Relaxed structures: Mg6Ga2N

Films of Mg6Ga2N with (111) faces were cut to different thicknesses. Each has the bulk's composition, and bare surfaces. Indices refer to the conventional cell of the ordered crystal (Fm-3m). The in-plane lattice was held at the bulk's, and all atoms relaxed.

Mg6Ga2N (Fm-3m), relaxed in PBEsol:
{"group": "Fm-3m", "cell": {"a": 8.575}, "sites": [["Ga", "8c", 0.25, 0.25, 0.25], ["Mg", "24e", 0, 0, 0.2471], ["N", "4a", 0, 0, 0]]}

The (111) surface of Mg6Ga2N (Fm-3m), 5.0 Å film, relaxed in r2SCAN:
9
Lattice="6.0646 0 0 -3.0323 5.2521 0 0 0 15.4764" pbc="T T F"
Ga 0 0 6.409
Mg 3.032 0.003 6.537
Mg 1.518 2.625 6.537
Mg 4.546 2.625 6.537
N 3.032 1.751 7.738
Mg 1.518 0.877 8.939
Mg 4.546 0.877 8.939
Mg 3.032 3.499 8.939
Ga 0 3.501 9.067

The (111) surface of Mg6Ga2N (Fm-3m), 5.0 Å film, relaxed in PBEsol:
9
Lattice="6.0636 0 0 -3.0318 5.2512 0 0 0 15.4764" pbc="T T F"
Ga 0 0 6.424
Mg -1.515 2.626 6.529
Mg 1.515 2.626 6.529
Mg 0 5.25 6.529
N 3.032 1.75 7.738
Mg 1.515 0.875 8.948
Mg 4.548 0.875 8.948
Mg 3.032 3.502 8.948
Ga 0 3.501 9.053

The (111) surface of Mg6Ga2N (Fm-3m), 9.9 Å film, relaxed in r2SCAN:
18
Lattice="6.0646 0 0 -3.0323 5.2521 0 0 0 20.4292" pbc="T T F"
Ga 0 0 6.434
Mg -1.508 2.631 6.542
Mg 1.508 2.631 6.542
Mg 0 5.243 6.542
N 3.032 1.751 7.707
Mg 1.54 0.889 8.949
Mg 4.525 0.889 8.949
Mg 3.032 3.474 8.949
Ga 0 3.501 9.037
Ga 3.032 1.751 11.392
Mg 0 1.778 11.48
Mg -1.493 4.363 11.48
Mg 1.493 4.363 11.48
N 0 3.501 12.722
Mg 3.032 0.01 13.887
Mg 1.524 2.621 13.887
Mg 4.54 2.621 13.887
Ga 0 0 13.995

The (111) surface of Mg6Ga2N (Fm-3m), 9.9 Å film, relaxed in PBEsol:
18
Lattice="6.0636 0 0 -3.0318 5.2512 0 0 0 20.4292" pbc="T T F"
Ga 0 0 6.46
Mg -1.504 2.633 6.529
Mg 1.504 2.633 6.529
Mg 0 5.237 6.529
N 3.032 1.75 7.703
Mg 1.535 0.886 8.95
Mg 4.528 0.886 8.95
Mg 3.032 3.479 8.95
Ga 0 3.501 9.048
Ga 3.032 1.75 11.381
Mg 0 1.773 11.479
Mg -1.497 4.365 11.479
Mg 1.497 4.365 11.479
N 0 3.501 12.727
Mg 3.032 0.014 13.9
Mg 1.528 2.619 13.9
Mg 4.536 2.619 13.9
Ga 0 0 13.97

The (111) surface of Mg6Ga2N (Fm-3m), 14.9 Å film, relaxed in r2SCAN:
27
Lattice="6.0646 0 0 -3.0323 5.2521 0 0 0 25.3819" pbc="T T F"
Ga 0 0 6.394
Mg -1.511 2.629 6.527
Mg 1.511 2.629 6.527
Mg 0 5.246 6.527
N 3.032 1.751 7.705
Mg 1.534 0.886 8.934
Mg 4.531 0.886 8.934
Mg 3.032 3.481 8.934
Ga 0 3.501 8.991
Ga 3.032 1.751 11.431
Mg 0 1.78 11.461
Mg -1.49 4.362 11.461
Mg 1.49 4.362 11.461
N 0 3.501 12.691
Mg -1.49 2.641 13.921
Mg 1.49 2.641 13.921
Mg 0 5.222 13.921
Ga 0 0 13.951
Mg 1.498 0.865 16.448
Mg 4.566 0.865 16.448
Ga 0 3.501 16.391
Mg 3.032 3.522 16.448
N 0 0 17.677
Mg 0 1.757 18.855
Mg -1.511 4.374 18.855
Mg 1.511 4.374 18.855
Ga 3.032 1.751 18.988

The (111) surface of Mg6Ga2N (Fm-3m), 14.9 Å film, relaxed in PBEsol:
27
Lattice="6.0636 0 0 -3.0318 5.2512 0 0 0 25.3819" pbc="T T F"
Ga 0 0 6.418
Mg -1.507 2.631 6.512
Mg 1.507 2.631 6.512
Mg 0 5.241 6.512
N 3.032 1.75 7.701
Mg 1.53 0.883 8.933
Mg 4.534 0.883 8.933
Mg 3.032 3.485 8.933
Ga 0 3.501 8.992
Ga 3.032 1.75 11.425
Mg 0 1.775 11.458
Mg -1.495 4.364 11.458
Mg 1.495 4.364 11.458
N 0 3.501 12.691
Mg -1.495 2.638 13.924
Mg 1.495 2.638 13.924
Mg 0 5.227 13.924
Ga 0 0 13.957
Mg 1.502 0.867 16.449
Mg 4.562 0.867 16.449
Ga 0 3.501 16.39
Mg 3.032 3.517 16.449
N 0 0 17.681
Mg 0 1.761 18.87
Mg -1.507 4.371 18.87
Mg 1.507 4.371 18.87
Ga 3.032 1.75 18.964

The (111) surface of Mg6Ga2N (Fm-3m), 19.8 Å film, relaxed in r2SCAN:
36
Lattice="6.0646 0 0 -3.0323 5.2521 0 0 0 30.3347" pbc="T T F"
Ga 0 0 6.436
Mg -1.507 2.631 6.54
Mg 1.507 2.631 6.54
Mg 0 5.242 6.54
N 3.032 1.751 7.706
Mg 1.536 0.887 8.944
Mg 4.529 0.887 8.944
Mg 3.032 3.479 8.944
Ga 0 3.501 9.009
Ga 3.032 1.751 11.425
Mg 0 1.777 11.479
Mg -1.493 4.364 11.479
Mg 1.493 4.364 11.479
N 0 3.501 12.698
Ga 0 0 13.918
Mg -1.495 2.638 13.922
Mg 1.495 2.638 13.922
Mg 0 5.227 13.922
Mg 1.495 0.863 16.413
Mg 4.57 0.863 16.413
Ga 0 3.501 16.417
Mg 3.032 3.526 16.413
N 0 0 17.636
Mg 0 1.724 18.855
Ga 3.032 1.751 18.91
Mg -1.539 4.39 18.855
Mg 1.539 4.39 18.855
Ga 0 0 21.326
Mg 3.032 0.022 21.391
Mg 1.536 2.615 21.391
Mg 4.529 2.615 21.391
N 3.032 1.751 22.629
Mg 1.507 0.87 23.795
Mg 4.557 0.87 23.795
Mg 3.032 3.511 23.795
Ga 0 3.501 23.899

The (111) surface of Mg6Ga2N (Fm-3m), 19.8 Å film, relaxed in PBEsol:
36
Lattice="6.0636 0 0 -3.0318 5.2512 0 0 0 30.3347" pbc="T T F"
Ga 0 0 6.458
Mg -1.504 2.633 6.529
Mg 1.504 2.633 6.529
Mg 0 5.237 6.529
N 3.032 1.75 7.704
Mg 1.532 0.884 8.946
Mg 4.532 0.884 8.946
Mg 3.032 3.483 8.946
Ga 0 3.501 9.012
Ga 3.032 1.75 11.424
Mg 0 1.771 11.477
Mg -1.498 4.366 11.477
Mg 1.498 4.366 11.477
N 0 3.501 12.7
Ga 0 0 13.918
Mg -1.499 2.635 13.925
Mg 1.499 2.635 13.925
Mg 0 5.232 13.925
Mg 1.499 0.866 16.409
Mg 4.564 0.866 16.409
Ga 0 3.501 16.417
Mg 3.032 3.52 16.409
N 0 0 17.635
Mg 0 1.73 18.857
Ga 3.032 1.75 18.911
Mg -1.534 4.386 18.857
Mg 1.534 4.386 18.857
Ga 0 0 21.323
Mg 3.032 0.018 21.388
Mg 1.532 2.616 21.388
Mg 4.532 2.616 21.388
N 3.032 1.75 22.631
Mg 1.504 0.868 23.806
Mg 4.56 0.868 23.806
Mg 3.032 3.515 23.806
Ga 0 3.501 23.877
